Relaxed structures from a DFT study of Cd on Si's site in SiGe (F-43m)

They can include metastable forms and reference structures, such as a clean host or a free molecule. Learned potentials proposed many of the starting structures, and made any amorphous part.

A periodic cell (CdGe128Si127, net moment 2 μB), relaxed in r2SCAN:
256
Lattice="-11.0935 11.0935 11.0935 11.0935 -11.0935 11.0935 11.0935 11.0935 -11.0935" pbc="T T T"
Si 9.707 9.706 -9.706
Ge 8.323 8.318 -8.318
Si 6.935 9.706 -6.934
Si 6.932 15.252 -6.934
Ge 8.327 11.092 -5.552
Ge 13.87 5.583 -5.509
Ge 5.548 8.318 -5.549
Ge 11.095 8.319 -5.545
Ge 5.546 13.866 -5.546
Si 15.262 4.168 -4.152
Si 6.934 6.933 -4.16
Si 9.707 9.707 -4.16
Si 6.944 12.483 -4.17
Si 4.159 15.253 -4.159
Si 12.482 6.958 -4.135
Ge 2.773 2.772 -2.773
Ge 8.323 2.774 -2.775
Ge 13.87 2.777 -2.774
Ge 5.549 5.544 -2.775
Ge 11.095 5.548 -2.774
Ge 8.321 8.319 -2.774
Ge 5.561 11.092 -2.788
Ge 8.317 13.868 -2.769
Ge 5.544 16.638 -2.769
Si 4.156 1.388 -1.383
Si 9.706 1.386 -1.387
Si 15.253 1.387 -1.387
Si 1.387 4.159 -1.386
Si 6.935 4.159 -1.386
Si 12.48 4.16 -1.388
Si 4.159 6.932 -1.388
Si 9.708 6.933 -1.386
Si 6.934 9.708 -1.384
Si 4.17 12.478 -1.395
Si 6.926 15.249 -1.379
Si 4.156 18.021 -1.379
Ge 2.833 10.978 -0.118
Ge 2.772 -0.002 0.002
Ge 8.32 0.001 0
Ge 13.866 0.002 -0.002
Ge 19.414 0 0.002
Ge 0.005 2.774 0.006
Ge 5.547 2.773 0
Ge 11.095 2.772 -0.002
Ge 16.639 2.772 0
Ge 2.774 5.545 -0.001
Ge 8.326 5.541 -0.002
Ge 13.864 5.546 0
Ge 5.56 8.306 0
Ge 11.093 8.321 0.001
Ge 8.318 11.096 0.003
Ge 5.533 13.871 0.018
Ge 2.777 16.628 0.018
Ge 0.002 19.413 0.003
Si 4.159 -1.388 1.387
Si 9.715 -1.378 1.386
Si 15.25 -1.383 1.388
Si 1.388 1.386 1.388
Si 6.933 1.386 1.387
Si 12.481 1.387 1.387
Si 18.027 1.386 1.387
Si -1.387 4.159 1.388
Si 4.16 4.16 1.387
Si 9.71 4.156 1.388
Si 15.245 4.152 1.385
Si 1.385 6.931 1.386
Si 6.943 6.923 1.39
Si 12.479 6.934 1.387
Si 4.169 9.7 1.385
Si 9.705 9.707 1.387
Cd 1.408 12.501 1.403
Si 6.932 12.483 1.39
Si 4.189 15.284 1.431
Si 1.388 18.026 1.389
Ge 2.776 -2.775 2.777
Ge 8.335 -2.759 2.773
Ge 13.866 -2.774 2.772
Ge 0.002 -0.002 2.773
Ge 5.545 -0.001 2.772
Ge 11.097 0.005 2.774
Ge 16.641 0 2.773
Ge -2.774 2.772 2.773
Ge 2.77 2.774 2.771
Ge 8.319 2.773 2.772
Ge 13.863 2.771 2.774
Ge 0 5.545 2.775
Ge 5.546 5.547 2.773
Ge 11.093 5.548 2.773
Ge 16.626 5.532 2.775
Ge 2.77 8.321 2.77
Ge 8.316 8.324 2.774
Ge -0.118 10.978 2.842
Ge 5.533 11.112 2.779
Ge 0.018 16.628 2.779
Ge 2.849 13.945 2.858
Si 4.167 -4.154 4.168
Si 9.709 -4.159 4.158
Si 1.386 -1.388 4.161
Si 6.934 -1.385 4.158
Si 12.481 -1.386 4.159
Si -1.383 1.387 4.157
Si 4.151 1.384 4.152
Si 9.706 1.388 4.159
Si 15.254 1.386 4.16
Si 1.386 4.159 4.162
Si 6.931 4.159 4.159
Si 12.479 4.161 4.16
Si -1.388 6.932 4.16
Si 4.159 6.935 4.159
Si 9.706 6.936 4.159
Si -4.161 9.706 4.159
Si 1.387 9.699 4.173
Si 6.926 9.714 4.157
Si -1.395 12.482 4.173
Si 4.194 12.525 4.196
Si -4.159 15.253 4.16
Si 1.43 15.288 4.196
Si -1.38 18.021 4.157
Ge 11.094 -2.776 5.542
Ge 2.771 0 5.546
Ge 8.317 0 5.542
Ge 13.867 0 5.545
Ge -0.001 2.772 5.548
Ge 5.532 2.774 5.532
Ge 11.092 2.775 5.544
Ge -2.776 5.544 5.549
Ge 2.772 5.547 5.547
Ge 8.317 5.549 5.544
Ge 13.867 5.547 5.547
Ge -5.549 8.319 5.549
Ge 5.544 8.325 5.545
Ge 11.091 8.327 5.541
Ge 2.779 11.112 5.537
Ge 8.318 11.096 5.548
Ge -5.547 13.866 5.547
Ge 0.018 13.873 5.537
Ge -2.77 16.638 5.545
Ge 8.327 -5.543 5.55
Ge 5.549 -2.767 5.55
Ge -0.001 8.306 5.562
Ge -2.788 11.092 5.562
Ge 5.583 13.87 5.585
Si 9.709 -6.936 6.935
Si 6.934 -4.159 6.935
Si 12.476 -4.185 6.909
Si 4.157 -1.385 6.935
Si 9.704 -1.39 6.927
Si 15.252 -1.388 6.932
Si 1.386 1.386 6.934
Si 6.909 1.382 6.91
Si 12.478 1.386 6.931
Si -1.388 4.159 6.936
Si 4.158 4.159 6.932
Si 9.705 4.16 6.931
Si -4.161 6.933 6.935
Si 1.389 6.923 6.945
Si 6.932 6.935 6.933
Si 12.483 6.945 6.923
Si -6.935 9.707 6.936
Si -1.385 9.708 6.936
Si 4.156 9.714 6.929
Si 9.707 9.708 6.932
Si -4.17 12.483 6.944
Si 1.389 12.483 6.934
Si -1.381 15.251 6.929
Si 6.958 12.483 6.959
Ge 8.337 -8.32 8.337
Ge 11.094 -5.552 8.318
Ge 5.55 -5.543 8.328
Ge 2.773 -2.757 8.337
Ge 8.32 -2.773 8.32
Ge 13.866 -2.811 8.283
Ge -0.001 0.001 8.322
Ge 5.541 0 8.318
Ge 11.089 -0.004 8.309
Ge 2.772 2.773 8.32
Ge 8.283 2.773 8.283
Ge 13.862 2.77 8.32
Ge -0.003 5.54 8.327
Ge 5.543 5.549 8.318
Ge 11.092 5.562 8.304
Ge -8.319 8.318 8.324
Ge -2.775 8.319 8.323
Ge 2.774 8.324 8.319
Ge 8.318 8.323 8.319
Ge -5.553 11.092 8.327
Ge 0.002 11.096 8.321
Ge 5.548 11.095 8.319
Si 9.717 -9.708 9.717
Si 6.935 -6.935 9.71
Si 4.158 -4.158 9.71
Si 9.704 -4.166 9.704
Si 1.385 -1.377 9.717
Si 6.927 -1.389 9.704
Si 12.477 -1.43 9.662
Si -1.388 1.387 9.707
Si 4.159 1.388 9.707
Si 9.664 1.382 9.663
Si 1.387 4.156 9.711
Si 6.932 4.16 9.705
Si 12.478 4.172 9.697
Si -1.387 6.932 9.709
Si 4.158 6.935 9.707
Si 9.708 6.935 9.708
Si -9.707 9.706 9.707
Si -4.162 9.707 9.708
Si 1.386 9.707 9.707
Si 6.932 9.708 9.708
Ge 10.974 2.838 10.974
Ge 8.318 -5.551 11.095
Ge 5.542 -2.775 11.095
Ge 11.09 -2.783 11.089
Ge 2.773 0.005 11.099
Ge 8.31 -0.003 11.089
Ge -0.003 2.772 11.096
Ge 5.545 2.775 11.093
Ge -2.776 5.547 11.096
Ge 2.772 5.547 11.094
Ge 8.305 5.562 11.093
Ge -5.546 8.318 11.095
Ge 0 8.321 11.094
Ge 5.541 8.327 11.092
Si 6.911 -4.182 12.477
Si 4.159 -1.386 12.482
Si 9.667 -1.427 12.475
Si 1.386 1.387 12.481
Si 6.931 1.386 12.479
Si -1.389 4.16 12.481
Si 4.159 4.161 12.48
Si 9.699 4.172 12.479
Si 1.386 6.933 12.48
Si 6.923 6.944 12.484
Si -4.138 6.956 12.483
Ge 2.772 -2.773 13.867
Ge 8.286 -2.808 13.867
Ge -0.003 0.002 13.866
Ge 5.545 0 13.868
Ge -2.776 2.776 13.871
Ge 2.774 2.77 13.864
Ge 8.32 2.771 13.863
Ge -0.001 5.546 13.865
Ge 5.546 5.547 13.867
Ge -5.514 5.58 13.871
Si 1.384 4.151 15.245
Si 4.159 -4.161 15.252
Si 1.387 -1.383 15.25
Si -1.389 1.387 15.254
Si 4.16 1.386 15.255
Si -4.154 4.167 15.262
Si 4.158 6.932 15.252
Ge 2.772 0 16.641
Ge -0.001 2.771 16.64
Ge 2.774 5.531 16.625
Si 1.386 1.386 18.027
Si 4.159 4.159 18.026
Ge 0.001 0 19.415

A periodic cell (CdGe128Si127), relaxed in r2SCAN:
256
Lattice="-11.0935 11.0935 11.0935 11.0935 -11.0935 11.0935 11.0935 11.0935 -11.0935" pbc="T T T"
Si 6.943 9.701 -6.942
Si 12.48 9.698 -6.938
Ge 11.096 8.306 -5.554
Ge 8.348 11.089 -5.576
Ge 5.555 13.868 -5.557
Ge 13.865 5.545 -5.53
Si 9.702 4.158 -4.151
Si 15.261 4.158 -4.15
Si 6.934 6.933 -4.162
Si 12.479 6.935 -4.15
Si 9.713 9.701 -4.171
Si 6.975 12.483 -4.203
Ge 2.767 2.777 -2.767
Ge 8.309 2.775 -2.764
Ge 13.87 2.773 -2.767
Ge 11.092 5.545 -2.769
Ge 5.543 5.554 -2.771
Ge 8.328 8.317 -2.78
Ge 5.607 11.092 -2.836
Ge 5.545 16.633 -2.774
Ge 2.769 19.399 -2.766
Si 4.235 12.472 -1.464
Si 4.141 1.388 -1.37
Si 9.699 1.387 -1.381
Si 15.259 1.388 -1.382
Si 1.386 4.17 -1.383
Si 6.926 4.166 -1.38
Si 12.479 4.159 -1.384
Si 4.157 6.949 -1.386
Si 9.708 6.933 -1.385
Si 15.25 6.934 -1.385
Si 1.4 9.73 -1.4
Si 6.944 9.709 -1.397
Si 4.15 18.002 -1.378
Si 1.385 20.791 -1.382
Ge 2.898 11.084 -0.125
Ge 2.764 -0.006 0.008
Ge 8.312 -0.002 0.003
Ge 13.867 0.002 0
Ge 19.419 -0.004 0.003
Ge 0.007 2.78 0.008
Ge 5.538 2.778 0.004
Ge 11.091 2.772 0.001
Ge 16.646 2.776 0.002
Ge 8.323 5.545 0
Ge 13.865 5.547 0.001
Ge 2.77 5.562 0.001
Ge 5.563 8.323 -0.002
Ge 11.094 8.321 0
Ge 0.009 8.361 0.01
Ge 8.326 11.095 -0.005
Ge 5.557 13.86 -0.009
Ge 2.761 16.602 0.01
Ge 0 19.399 0.001
Si 9.707 -1.384 1.385
Si 15.252 -1.385 1.387
Si 1.386 1.387 1.386
Si 6.925 1.387 1.386
Si 12.479 1.387 1.386
Si 18.033 1.387 1.386
Si -1.383 4.17 1.387
Si 4.154 4.171 1.385
Si 9.706 4.159 1.388
Si 15.252 4.159 1.385
Si 6.942 6.934 1.387
Si 12.479 6.934 1.386
Si 1.385 6.954 1.386
Si -1.401 9.73 1.401
Si 4.172 9.728 1.37
Si 9.709 9.709 1.386
Cd 1.389 12.483 1.39
Si 6.943 12.481 1.386
Si 4.173 15.233 1.4
Si 1.386 18.007 1.387
Si -1.383 20.791 1.385
Ge 8.323 -2.771 2.772
Ge 13.865 -2.773 2.771
Ge 0.007 -0.006 2.765
Ge 5.538 -0.003 2.769
Ge 11.092 0.002 2.772
Ge 16.646 -0.003 2.769
Ge -2.768 2.778 2.768
Ge 2.764 2.78 2.765
Ge 8.312 2.777 2.77
Ge 13.867 2.772 2.772
Ge 11.093 5.547 2.772
Ge 16.636 5.546 2.772
Ge 0 5.562 2.771
Ge 5.538 5.562 2.769
Ge 8.323 8.323 2.773
Ge 13.864 8.321 2.773
Ge 2.761 8.36 2.762
Ge 5.556 11.101 2.779
Ge 0.009 16.602 2.762
Ge -2.766 19.399 2.769
Ge 2.771 19.4 2.772
Ge -0.126 11.084 2.898
Ge 2.898 13.884 2.898
Si -1.37 1.388 4.142
Si 4.142 1.386 4.143
Si 9.708 -4.159 4.158
Si 6.926 -1.391 4.153
Si 12.479 -1.385 4.156
Si 9.699 1.388 4.154
Si 15.259 1.386 4.154
Si 1.384 4.171 4.155
Si 6.922 4.167 4.152
Si 12.478 4.159 4.156
Si -1.386 6.949 4.158
Si 9.707 6.935 4.157
Si 15.25 6.933 4.158
Si 4.149 6.959 4.15
Si 1.369 9.729 4.173
Si 6.94 9.711 4.163
Si -1.465 12.471 4.236
Si 4.233 12.49 4.234
Si 1.399 15.232 4.174
Si -1.379 18.002 4.151
Si 4.157 18.012 4.158
Ge 5.543 -2.78 5.544
Ge 11.092 -2.771 5.542
Ge 16.645 -2.777 5.537
Ge 2.768 -0.003 5.539
Ge 8.309 -0.001 5.537
Ge 13.87 0.001 5.538
Ge 0.003 2.778 5.539
Ge 5.518 2.779 5.518
Ge 11.088 2.772 5.539
Ge 13.866 5.544 5.542
Ge -2.772 5.554 5.544
Ge 2.768 5.562 5.538
Ge 8.313 5.551 5.537
Ge 5.545 8.328 5.546
Ge 11.093 8.322 5.543
Ge -2.774 16.633 5.546
Ge 8.327 -5.543 5.552
Ge -0.003 8.323 5.564
Ge -2.837 11.092 5.608
Ge 2.778 11.101 5.557
Ge 8.328 11.093 5.556
Ge -5.558 13.868 5.556
Ge -0.01 13.86 5.558
Ge 5.606 13.868 5.606
Si 9.713 -6.927 6.943
Si 15.245 -6.928 6.939
Si 6.933 -4.159 6.934
Si 12.478 -4.159 6.924
Si 4.152 -1.391 6.927
Si 9.702 -1.384 6.924
Si 15.262 -1.385 6.921
Si 1.385 1.387 6.926
Si 6.891 1.384 6.892
Si 12.479 1.387 6.922
Si -1.381 4.166 6.927
Si 4.151 4.167 6.922
Si 9.696 4.158 6.921
Si 15.257 4.158 6.924
Si -4.163 6.933 6.934
Si 1.386 6.934 6.943
Si 6.931 6.935 6.931
Si 12.48 6.933 6.924
Si -6.943 9.701 6.944
Si -1.398 9.709 6.945
Si 4.162 9.711 6.941
Si 9.712 9.702 6.938
Si 1.385 12.481 6.944
Si -4.204 12.483 6.976
Si 6.974 12.479 6.975
Ge 8.347 -8.315 8.348
Ge 5.551 -5.543 8.328
Ge 11.095 -5.532 8.327
Ge 2.772 -2.771 8.324
Ge 8.319 -2.766 8.32
Ge 13.867 -2.769 8.303
Ge 0.002 -0.002 8.313
Ge 5.536 -0.001 8.31
Ge 11.085 0.007 8.307
Ge -2.765 2.775 8.31
Ge 2.769 2.777 8.312
Ge 8.258 2.776 8.259
Ge 13.874 2.767 8.307
Ge 0 5.545 8.323
Ge 11.091 5.543 8.303
Ge 5.536 5.551 8.314
Ge -2.78 8.317 8.329
Ge 2.773 8.323 8.324
Ge 8.321 8.314 8.322
Ge -5.577 11.089 8.348
Ge -0.006 11.095 8.327
Ge 5.555 11.093 8.328
Si 9.631 1.394 9.631
Si 9.723 -9.708 9.724
Si 6.942 -6.927 9.714
Si 9.715 -4.135 9.715
Si 1.384 -1.384 9.707
Si 6.923 -1.384 9.702
Si -1.382 1.387 9.7
Si 4.153 1.388 9.7
Si 12.465 4.138 9.693
Si -4.152 4.158 9.702
Si 1.387 4.159 9.707
Si 6.92 4.158 9.697
Si -1.386 6.933 9.709
Si 4.157 6.935 9.708
Si 9.707 6.918 9.708
Si -4.172 9.701 9.714
Si 1.385 9.709 9.71
Si 6.938 9.702 9.712
Ge 10.967 2.785 10.967
Ge 8.326 -5.531 11.096
Ge 5.541 -2.771 11.093
Ge 2.771 0.002 11.092
Ge 8.307 0.007 11.086
Ge 0 2.772 11.092
Ge 5.538 2.772 11.089
Ge -2.77 5.545 11.093
Ge 2.771 5.547 11.093
Ge 8.302 5.543 11.091
Ge -5.555 8.306 11.097
Ge -0.001 8.321 11.095
Ge 5.543 8.322 11.094
Si 6.923 -4.159 12.479
Si 4.155 -1.385 12.48
Si 1.385 1.387 12.48
Si 6.922 1.387 12.48
Si 9.692 4.138 12.466
Si -1.384 4.159 12.48
Si 4.155 4.159 12.479
Si -4.151 6.935 12.479
Si 1.386 6.934 12.48
Si 6.924 6.933 12.481
Si -6.939 9.697 12.48
Ge 8.302 -2.769 13.868
Ge -0.001 0.002 13.868
Ge 5.538 0.001 13.871
Ge -2.767 2.773 13.87
Ge 2.771 2.772 13.868
Ge 8.306 2.766 13.875
Ge -5.531 5.545 13.866
Ge 0 5.547 13.866
Ge 5.541 5.544 13.867
Si 6.938 -6.928 15.246
Si 1.386 -1.385 15.253
Si 6.92 -1.385 15.263
Si -1.383 1.388 15.259
Si 4.153 1.386 15.26
Si -4.151 4.158 15.262
Si 1.384 4.159 15.253
Si 6.923 4.158 15.258
Si 4.157 6.933 15.251
Ge 5.536 -2.777 16.646
Ge 2.768 -0.003 16.647
Ge 0.002 2.776 16.647
Ge 2.771 5.546 16.636
Si 1.385 1.387 18.033
Ge 0.003 -0.004 19.42

A periodic cell (CdGe128Si127, net moment 2 μB), relaxed in HSE06:
256
Lattice="-11.1025 11.1025 11.1025 11.1025 -11.1025 11.1025 11.1025 11.1025 -11.1025" pbc="T T T"
Si 9.715 9.714 -9.714
Ge 8.33 8.324 -8.325
Si 6.941 9.714 -6.94
Si 12.49 9.713 -6.938
Si 6.938 15.264 -6.94
Ge 5.553 8.325 -5.553
Ge 8.333 11.101 -5.556
Ge 5.551 13.878 -5.551
Ge 13.883 5.59 -5.511
Ge 11.103 8.326 -5.549
Si 15.275 4.172 -4.154
Si 6.94 6.938 -4.164
Si 9.715 9.715 -4.164
Si 6.949 12.493 -4.173
Si 4.163 15.265 -4.162
Si 12.492 6.965 -4.137
Ge 2.775 2.774 -2.776
Ge 8.33 2.777 -2.777
Ge 13.882 2.779 -2.776
Ge 5.553 5.549 -2.777
Ge 11.103 5.553 -2.776
Ge 8.327 8.326 -2.775
Ge 5.564 11.101 -2.789
Ge 5.549 16.652 -2.771
Si 4.16 1.388 -1.384
Si 9.714 1.388 -1.388
Si 15.266 1.388 -1.388
Si 1.389 4.162 -1.387
Si 6.94 4.162 -1.388
Si 12.49 4.164 -1.389
Si 4.162 6.938 -1.389
Si 9.715 6.938 -1.387
Si 6.939 9.717 -1.385
Si 4.174 12.493 -1.397
Si 6.931 15.262 -1.381
Si 4.159 18.035 -1.38
Ge 2.842 10.975 -0.129
Ge 2.774 -0.002 0.002
Ge 8.327 0.001 0
Ge 13.877 0.001 -0.002
Ge 19.43 -0.001 0.002
Ge 0.005 2.776 0.006
Ge 5.551 2.775 0
Ge 11.104 2.775 -0.002
Ge 16.653 2.773 0.001
Ge 2.776 5.55 -0.001
Ge 8.332 5.546 -0.002
Ge 13.875 5.551 0.001
Ge 5.564 8.314 0
Ge 11.101 8.328 0.002
Ge 8.325 11.105 0.003
Ge 5.539 13.884 0.02
Ge 2.781 16.642 0.02
Ge 0.002 19.429 0.003
Si 4.163 -1.39 1.388
Si 9.724 -1.378 1.387
Si 15.263 -1.385 1.389
Si 1.389 1.387 1.389
Si 6.938 1.387 1.387
Si 12.491 1.389 1.387
Si 18.041 1.387 1.388
Si -1.388 4.162 1.39
Si 4.164 4.163 1.387
Si 9.717 4.16 1.389
Si 15.257 4.155 1.386
Si 1.386 6.935 1.387
Si 6.948 6.929 1.391
Si 12.489 6.94 1.388
Si 4.173 9.708 1.392
Si 9.713 9.715 1.388
Cd 1.416 12.522 1.411
Si 6.938 12.493 1.391
Si 4.197 15.3 1.433
Si 1.39 18.041 1.391
Ge 2.778 -2.777 2.78
Ge 8.343 -2.76 2.775
Ge 13.877 -2.776 2.774
Ge 0.001 -0.002 2.775
Ge 5.55 0 2.773
Ge 11.107 0.005 2.776
Ge 16.655 -0.001 2.775
Ge -2.776 2.774 2.776
Ge 2.772 2.776 2.773
Ge 8.326 2.775 2.774
Ge 13.874 2.773 2.776
Ge -0.001 5.549 2.777
Ge 16.639 5.536 2.777
Ge 5.55 5.551 2.775
Ge 11.101 5.553 2.775
Ge 2.772 8.325 2.773
Ge 8.323 8.331 2.777
Ge -0.129 10.976 2.848
Ge 5.54 11.123 2.783
Ge 0.02 16.643 2.783
Ge 2.861 13.964 2.868
Si 4.171 -4.156 4.172
Si 9.717 -4.162 4.161
Si 15.264 -4.164 4.162
Si 6.94 -1.385 4.16
Si 12.491 -1.387 4.162
Si -1.385 1.388 4.161
Si 4.154 1.385 4.155
Si 9.714 1.389 4.162
Si 15.266 1.387 4.163
Si 1.387 4.162 4.165
Si 6.937 4.163 4.162
Si 12.489 4.165 4.163
Si -1.389 6.938 4.163
Si 4.163 6.94 4.164
Si 9.713 6.942 4.162
Si 1.393 9.707 4.176
Si 6.932 9.722 4.16
Si -1.397 12.496 4.177
Si 4.203 12.536 4.205
Si -4.163 15.266 4.164
Si 1.432 15.304 4.203
Si -1.381 18.035 4.161
Ge 11.103 -2.778 5.545
Ge 8.324 0.001 5.545
Ge 13.878 -0.001 5.549
Ge 5.535 2.777 5.536
Ge 11.101 2.778 5.548
Ge 8.324 5.554 5.549
Ge 11.1 8.333 5.546
Ge 2.783 11.123 5.543
Ge 0.02 13.886 5.543
Ge 8.334 -5.547 5.555
Ge 5.554 -2.768 5.555
Ge 2.773 0 5.551
Ge -0.001 2.775 5.553
Ge -2.778 5.549 5.553
Ge 2.774 5.551 5.551
Ge 13.878 5.551 5.551
Ge -5.553 8.326 5.554
Ge -0.001 8.314 5.565
Ge 5.549 8.331 5.55
Ge -2.789 11.101 5.565
Ge 8.325 11.104 5.553
Ge -5.551 13.878 5.551
Ge 5.592 13.883 5.593
Ge -2.772 16.652 5.55
Si 9.717 -6.942 6.941
Si 6.94 -4.162 6.94
Si 12.486 -4.189 6.914
Si 4.16 -1.386 6.941
Si 9.711 -1.392 6.931
Si 15.264 -1.389 6.937
Si 1.387 1.387 6.94
Si 6.914 1.383 6.914
Si 12.488 1.387 6.934
Si -1.389 4.162 6.941
Si 4.161 4.163 6.938
Si 9.713 4.163 6.937
Si -4.165 6.938 6.941
Si 1.39 6.929 6.95
Si 6.938 6.941 6.938
Si 12.493 6.95 6.929
Si -6.94 9.714 6.941
Si -1.386 9.716 6.941
Si 4.16 9.721 6.934
Si 9.715 9.716 6.938
Si -4.173 12.493 6.949
Si 1.39 12.493 6.94
Si -6.94 15.264 6.938
Si -1.382 15.263 6.934
Si 6.965 12.492 6.967
Ge 8.344 -8.327 8.345
Ge 11.103 -5.557 8.325
Ge 5.555 -5.547 8.336
Ge 2.775 -2.759 8.345
Ge 8.326 -2.776 8.327
Ge 13.878 -2.814 8.289
Ge -0.001 0.001 8.328
Ge 5.545 0.001 8.325
Ge 11.098 -0.005 8.312
Ge -2.779 2.777 8.331
Ge 2.774 2.775 8.327
Ge 8.288 2.776 8.289
Ge 13.874 2.772 8.325
Ge -0.003 5.546 8.333
Ge 5.548 5.554 8.325
Ge 11.101 5.566 8.313
Ge -8.326 8.325 8.331
Ge -2.776 8.326 8.328
Ge 2.776 8.33 8.325
Ge 8.326 8.329 8.326
Ge -5.557 11.101 8.333
Ge 0.002 11.105 8.327
Ge 5.553 11.104 8.327
Si 9.725 -9.716 9.726
Si 6.941 -6.942 9.719
Si 4.16 -4.161 9.719
Si 9.711 -4.171 9.711
Si 1.386 -1.377 9.725
Si 6.93 -1.392 9.711
Si 12.48 -1.436 9.665
Si -1.39 1.388 9.715
Si 4.162 1.389 9.715
Si 9.665 1.377 9.665
Si 1.388 4.16 9.718
Si 6.937 4.163 9.713
Si 12.492 4.176 9.705
Si -1.388 6.938 9.716
Si 4.162 6.941 9.715
Si 9.716 6.941 9.716
Si -9.715 9.714 9.715
Si -4.165 9.715 9.716
Si 1.387 9.715 9.714
Si 6.938 9.716 9.716
Ge 10.971 2.846 10.971
Ge 8.325 -5.556 11.104
Ge 5.545 -2.777 11.105
Ge 11.099 -2.789 11.098
Ge 2.775 0.006 11.108
Ge 8.313 -0.004 11.097
Ge -0.003 2.775 11.105
Ge 5.549 2.777 11.102
Ge -2.778 5.552 11.104
Ge 2.774 5.552 11.102
Ge 8.313 5.566 11.102
Ge -5.551 8.325 11.104
Ge 0 8.327 11.102
Ge 5.546 8.333 11.101
Si 6.915 -4.187 12.487
Si 4.162 -1.387 12.492
Si 9.668 -1.433 12.479
Si 1.386 1.389 12.492
Si 6.935 1.387 12.489
Si -1.39 4.163 12.491
Si 4.162 4.164 12.49
Si 9.705 4.176 12.494
Si 1.387 6.939 12.49
Si 6.929 6.949 12.494
Si -4.14 6.963 12.493
Ge 2.774 -2.776 13.878
Ge 8.292 -2.812 13.879
Ge -0.003 0.002 13.878
Ge 5.549 -0.001 13.879
Ge -2.777 2.779 13.882
Ge 2.776 2.772 13.875
Ge 8.325 2.773 13.875
Ge -5.515 5.587 13.884
Ge -0.001 5.55 13.876
Ge 5.55 5.551 13.878
Si 4.162 -4.164 15.265
Si 1.388 -1.384 15.263
Si 6.938 -1.389 15.265
Si -1.39 1.388 15.267
Si 4.163 1.387 15.267
Si -4.156 4.171 15.275
Si 1.385 4.154 15.257
Ge 2.777 5.535 16.638
Ge 2.775 -0.001 16.655
Ge -0.001 2.773 16.653
Si 1.387 1.387 18.042
Ge 0.001 -0.001 19.431
